Relaxed structures: Fm-3m SrO(100) on Pm-3m KZnF3(100)

5 cells of SrO(100) on 4 of KZnF3(100), with [031] along [010]; the film is strained by −0.9% and −0.9% in the plane and +0.7% along its normal. The learned potential PET-MAD placed the film on the substrate, for up to three pairs of terminations. DFT then relaxed up to 6 Å on each side of the interface, with the rest of the substrate held and the rest of the film rigid, and the same atoms of each slab alone.

The interface (60 F, 20 K, 35 O, 35 Sr and 20 Zn atoms), relaxed in r2SCAN+rVV10:
170
Lattice="8.0688 0 0 0 8.0688 0 0 0 50.4" pbc="T T F"
F 2.012 2.016 7.283
F 6.047 2.016 7.283
F 2.012 6.05 7.283
F 6.047 6.05 7.283
K 4.032 4.032 7.451
K 8.066 4.032 7.451
K 4.032 8.067 7.451
K 8.066 8.067 7.451
F 2.014 0 9.319
F 6.048 0 9.319
Zn 2.014 2.017 9.276
F 4.032 2.014 9.319
Zn 6.048 2.017 9.276
F 8.066 2.014 9.319
F 2.014 4.034 9.319
F 6.048 4.034 9.319
F 4.032 6.049 9.319
F 8.066 6.049 9.319
Zn 2.014 6.051 9.276
Zn 6.048 6.051 9.276
F 2.016 2.016 11.305
F 6.051 2.016 11.305
K 4.033 4.03 11.341
K 8.067 4.03 11.341
F 2.016 6.05 11.305
F 6.051 6.05 11.305
K 4.033 8.065 11.341
K 8.067 8.065 11.341
F 2.017 0 13.321
F 6.052 0 13.321
F 0 2.017 13.321
Zn 2.017 2.017 13.321
F 4.034 2.017 13.321
Zn 6.052 2.017 13.321
F 2.017 4.034 13.321
F 6.052 4.034 13.321
F 0 6.052 13.321
Zn 2.017 6.052 13.321
F 4.034 6.052 13.321
Zn 6.052 6.052 13.321
K 0 0 15.338
K 4.034 0 15.338
F 2.017 2.017 15.338
F 6.052 2.017 15.338
K 0 4.034 15.338
K 4.034 4.034 15.338
F 2.017 6.052 15.338
F 6.052 6.052 15.338
F 2.017 0 17.355
F 6.052 0 17.355
F 0 2.017 17.355
Zn 2.017 2.017 17.355
F 4.034 2.017 17.355
Zn 6.052 2.017 17.355
F 2.017 4.034 17.355
F 6.052 4.034 17.355
F 0 6.052 17.355
Zn 2.017 6.052 17.355
F 4.034 6.052 17.355
Zn 6.052 6.052 17.355
K 0 0 19.372
K 4.034 0 19.372
F 2.017 2.017 19.372
F 6.052 2.017 19.372
K 0 4.034 19.372
K 4.034 4.034 19.372
F 2.017 6.052 19.372
F 6.052 6.052 19.372
F 6.064 0.043 21.334
F 4 2.027 21.32
F 4.069 6.043 21.317
F 2.008 8.026 21.332
Zn 1.976 1.986 21.401
F 8.033 2.016 21.407
Zn 6.03 2.059 21.401
F 1.992 3.995 21.379
F 6.081 4.072 21.377
Zn 2.041 6.01 21.4
F 0.037 6.051 21.405
Zn 6.094 6.084 21.399
K 4.037 0.001 23.131
K 4.042 4.042 23.13
K 0.007 8.059 23.246
F 1.914 1.765 23.408
F 5.814 2.165 23.421
F 2.257 5.907 23.421
F 6.153 6.3 23.405
K -0.001 4.032 23.504
F 3.689 1.332 25.305
F 2.535 3.831 25.272
F 5.552 4.238 25.275
F 4.386 6.736 25.306
F 6.382 0.596 25.382
F 0.138 2.362 25.45
F 7.946 5.724 25.435
F 1.702 7.474 25.382
Zn 1.75 1.364 25.503
Zn 5.357 2.333 25.486
Zn 2.716 5.736 25.488
Zn 6.323 6.705 25.505
Sr 4.035 0.001 27.431
O 5 2.372 27.515
O 3.07 5.696 27.515
O 1.688 0.973 27.586
Sr 7.366 1.627 27.61
Sr 0.704 6.443 27.608
O 6.382 7.095 27.583
Sr 2.344 3.342 27.651
Sr 5.719 4.727 27.655
O 8.068 4.038 27.961
O 4.036 0 30.14
Sr 1.637 0.822 30.178
O 7.267 1.567 30.197
Sr 4.856 2.394 30.176
O 2.472 3.244 30.203
O 5.599 4.826 30.206
Sr 3.214 5.675 30.176
O 0.805 6.503 30.198
Sr 6.436 7.247 30.179
Sr 0.001 4.035 30.283
Sr 4.037 0.001 32.778
O 1.616 0.807 32.778
Sr 7.264 1.614 32.778
O 4.843 2.421 32.778
Sr 2.423 3.228 32.778
O 0.002 4.035 32.778
Sr 5.65 4.842 32.778
O 3.23 5.649 32.778
Sr 0.809 6.456 32.778
O 6.457 7.263 32.778
O 4.037 0.001 35.371
Sr 1.616 0.807 35.371
O 7.264 1.614 35.371
Sr 4.843 2.421 35.371
O 2.423 3.228 35.371
Sr 0.002 4.035 35.371
O 5.65 4.842 35.371
Sr 3.23 5.649 35.371
O 0.809 6.456 35.371
Sr 6.457 7.263 35.371
Sr 4.037 0.001 37.963
O 1.616 0.807 37.963
Sr 7.264 1.614 37.963
O 4.843 2.421 37.963
Sr 2.423 3.228 37.963
O 0.002 4.035 37.963
Sr 5.65 4.842 37.963
O 3.23 5.649 37.963
Sr 0.809 6.456 37.963
O 6.457 7.263 37.963
O 4.035 0 40.552
Sr 1.616 0.807 40.555
O 7.262 1.614 40.552
Sr 4.843 2.421 40.555
O 2.421 3.228 40.552
Sr 0.002 4.035 40.555
O 5.648 4.842 40.552
Sr 3.229 5.649 40.555
O 0.807 6.455 40.552
Sr 6.457 7.263 40.555
O 1.615 0.802 43.045
O 4.842 2.416 43.045
O 0.001 4.029 43.045
O 3.228 5.643 43.045
O 6.456 7.257 43.045
Sr 7.263 1.612 43.12
Sr 2.422 3.226 43.12
Sr 5.649 4.84 43.12
Sr 0.808 6.453 43.12
Sr 4.035 8.067 43.12

The strained slab of Fm-3m SrO(100) alone (35 O and 35 Sr atoms), relaxed in r2SCAN+rVV10:
70
Lattice="8.0688 0 0 0 8.0688 0 0 0 28.8" pbc="T T F"
O 1.618 0.805 6.729
Sr 7.266 1.613 6.668
O 4.846 2.419 6.729
Sr 2.425 3.227 6.668
O 0.004 4.032 6.729
Sr 5.653 4.84 6.668
O 3.232 5.646 6.729
Sr 0.811 6.454 6.668
O 6.46 7.26 6.729
Sr 4.039 8.068 6.668
O 4.039 0 9.201
Sr 1.618 0.806 9.227
O 7.266 1.613 9.201
Sr 4.846 2.42 9.227
O 2.425 3.227 9.201
Sr 0.005 4.034 9.227
O 5.653 4.841 9.201
Sr 3.232 5.648 9.227
O 0.811 6.455 9.201
Sr 6.46 7.262 9.227
Sr 4.04 0 11.808
O 1.619 0.807 11.808
Sr 7.267 1.614 11.808
O 4.847 2.421 11.808
Sr 2.426 3.228 11.808
O 0.005 4.035 11.808
Sr 5.654 4.842 11.808
O 3.233 5.649 11.808
Sr 0.812 6.455 11.808
O 6.46 7.262 11.808
O 4.04 0 14.4
Sr 1.619 0.807 14.4
O 7.267 1.614 14.4
Sr 4.847 2.421 14.4
O 2.426 3.228 14.4
Sr 0.005 4.035 14.4
O 5.654 4.842 14.4
Sr 3.233 5.649 14.4
O 0.812 6.455 14.4
Sr 6.46 7.262 14.4
Sr 4.04 0 16.993
O 1.619 0.807 16.993
Sr 7.267 1.614 16.993
O 4.847 2.421 16.993
Sr 2.426 3.228 16.993
O 0.005 4.035 16.993
Sr 5.654 4.842 16.993
O 3.233 5.649 16.993
Sr 0.812 6.455 16.993
O 6.46 7.262 16.993
O 4.038 0 19.582
Sr 1.619 0.807 19.584
O 7.265 1.614 19.582
Sr 4.846 2.421 19.584
O 2.424 3.228 19.582
Sr 0.005 4.035 19.584
O 5.652 4.841 19.582
Sr 3.233 5.649 19.584
O 0.81 6.455 19.582
Sr 6.46 7.262 19.584
O 1.618 0.802 22.075
Sr 7.266 1.612 22.149
O 4.845 2.416 22.075
Sr 2.425 3.226 22.149
O 0.004 4.029 22.075
Sr 5.652 4.839 22.149
O 3.232 5.643 22.075
Sr 0.811 6.453 22.149
O 6.459 7.257 22.075
Sr 4.039 8.067 22.149

The interface (60 F, 20 K, 35 O, 35 Sr and 20 Zn atoms), relaxed in r2SCAN+rVV10:
170
Lattice="8.0688 0 0 0 8.0688 0 0 0 50.4" pbc="T T F"
F 4.028 2.02 7.012
F 8.062 2.02 7.012
F 2.008 4.033 7.01
F 6.042 4.033 7.01
F 4.028 6.055 7.012
F 8.062 6.055 7.012
F 2.008 8.067 7.01
F 6.042 8.067 7.01
Zn 2.01 2.018 7.077
Zn 6.044 2.018 7.077
Zn 2.01 6.052 7.077
Zn 6.044 6.052 7.077
K 4.029 -0.001 8.996
K 8.064 -0.001 8.996
K 4.029 4.034 8.996
K 8.064 4.034 8.996
F 2.013 2.017 9.064
F 6.048 2.017 9.064
F 2.013 6.051 9.064
F 6.048 6.051 9.064
F 2.013 0.002 11.076
F 6.047 0.002 11.076
Zn 2.013 2.019 11.079
F 4.03 2.017 11.074
Zn 6.048 2.019 11.079
F 8.065 2.017 11.074
F 2.013 4.036 11.076
F 6.047 4.036 11.076
Zn 2.013 6.053 11.079
F 4.03 6.051 11.074
Zn 6.048 6.053 11.079
F 8.065 6.051 11.074
K 0 0 13.089
K 4.034 0 13.089
F 2.017 2.017 13.089
F 6.052 2.017 13.089
K 0 4.034 13.089
K 4.034 4.034 13.089
F 2.017 6.052 13.089
F 6.052 6.052 13.089
F 2.017 0 15.106
F 6.052 0 15.106
F 0 2.017 15.106
Zn 2.017 2.017 15.106
F 4.034 2.017 15.106
Zn 6.052 2.017 15.106
F 2.017 4.034 15.106
F 6.052 4.034 15.106
F 0 6.052 15.106
Zn 2.017 6.052 15.106
F 4.034 6.052 15.106
Zn 6.052 6.052 15.106
K 0 0 17.124
K 4.034 0 17.124
F 2.017 2.017 17.124
F 6.052 2.017 17.124
K 0 4.034 17.124
K 4.034 4.034 17.124
F 2.017 6.052 17.124
F 6.052 6.052 17.124
F 2.017 0 19.141
F 6.052 0 19.141
F 0 2.017 19.141
Zn 2.017 2.017 19.141
F 4.034 2.017 19.141
Zn 6.052 2.017 19.141
F 2.017 4.034 19.141
F 6.052 4.034 19.141
F 0 6.052 19.141
Zn 2.017 6.052 19.141
F 4.034 6.052 19.141
Zn 6.052 6.052 19.141
K 4.036 4.037 21.12
K 8.067 4.036 21.12
K 0.001 8.068 21.118
K 4.035 8.067 21.122
F 1.978 2.015 21.154
F 6.054 2.059 21.155
F 2.019 6.015 21.156
F 6.09 6.05 21.156
F 6.067 0.04 23.079
F 3.997 2.03 23.079
F 4.073 6.036 23.085
F 2.005 8.033 23.085
Zn 1.994 1.973 23.184
Zn 6.009 2.041 23.187
F 8.034 2.029 23.175
F 1.998 3.999 23.169
F 6.06 4.07 23.177
F 0.038 6.037 23.173
Zn 2.062 6.029 23.189
Zn 6.075 6.096 23.192
K 8.053 4.028 24.926
K 0.017 0.002 24.979
K 4.048 0.002 25.028
K 3.999 4.008 24.98
F 1.966 1.804 25.177
F 5.832 2.087 25.179
F 2.247 5.989 25.177
F 6.13 6.29 25.18
O 4.084 0.033 27.858
Sr 1.691 0.931 27.854
Sr 4.986 2.427 27.858
Sr 3.195 5.711 27.859
Sr 6.476 7.209 27.862
O 7.377 1.635 27.975
O 2.498 3.325 27.971
O 5.687 4.814 27.985
O 0.796 6.514 27.981
Sr 0.058 4.076 28.086
Sr 4.087 0.037 30.444
O 1.686 0.863 30.445
O 4.913 2.437 30.445
O 3.263 5.704 30.443
O 6.488 7.282 30.444
Sr 7.319 1.617 30.476
Sr 2.51 3.267 30.475
O 0.056 4.072 30.484
Sr 5.668 4.874 30.478
Sr 0.858 6.529 30.477
O 4.089 0.037 33.053
Sr 1.668 0.844 33.053
O 7.316 1.651 33.053
Sr 4.896 2.458 33.053
O 2.475 3.265 33.053
Sr 0.054 4.072 33.053
O 5.702 4.879 33.053
Sr 3.282 5.686 33.053
O 0.861 6.492 33.053
Sr 6.509 7.299 33.053
Sr 4.089 0.037 35.646
O 1.668 0.844 35.646
Sr 7.316 1.651 35.646
O 4.896 2.458 35.646
Sr 2.475 3.265 35.646
O 0.054 4.072 35.646
Sr 5.702 4.879 35.646
O 3.282 5.686 35.646
Sr 0.861 6.492 35.646
O 6.509 7.299 35.646
O 4.089 0.037 38.238
Sr 1.668 0.844 38.238
O 7.316 1.651 38.238
Sr 4.896 2.458 38.238
O 2.475 3.265 38.238
Sr 0.054 4.072 38.238
O 5.702 4.879 38.238
Sr 3.282 5.686 38.238
O 0.861 6.492 38.238
Sr 6.509 7.299 38.238
Sr 4.088 0.037 40.83
O 1.666 0.844 40.827
Sr 7.316 1.651 40.83
O 4.893 2.458 40.827
Sr 2.475 3.265 40.83
O 0.052 4.072 40.827
Sr 5.702 4.879 40.83
O 3.28 5.685 40.827
Sr 0.861 6.492 40.83
O 6.507 7.299 40.827
O 4.087 0.032 43.321
O 7.315 1.646 43.321
O 2.473 3.259 43.321
O 5.701 4.873 43.321
O 0.86 6.487 43.321
Sr 1.667 0.842 43.395
Sr 4.894 2.456 43.395
Sr 0.053 4.069 43.395
Sr 3.281 5.683 43.395
Sr 6.508 7.297 43.395
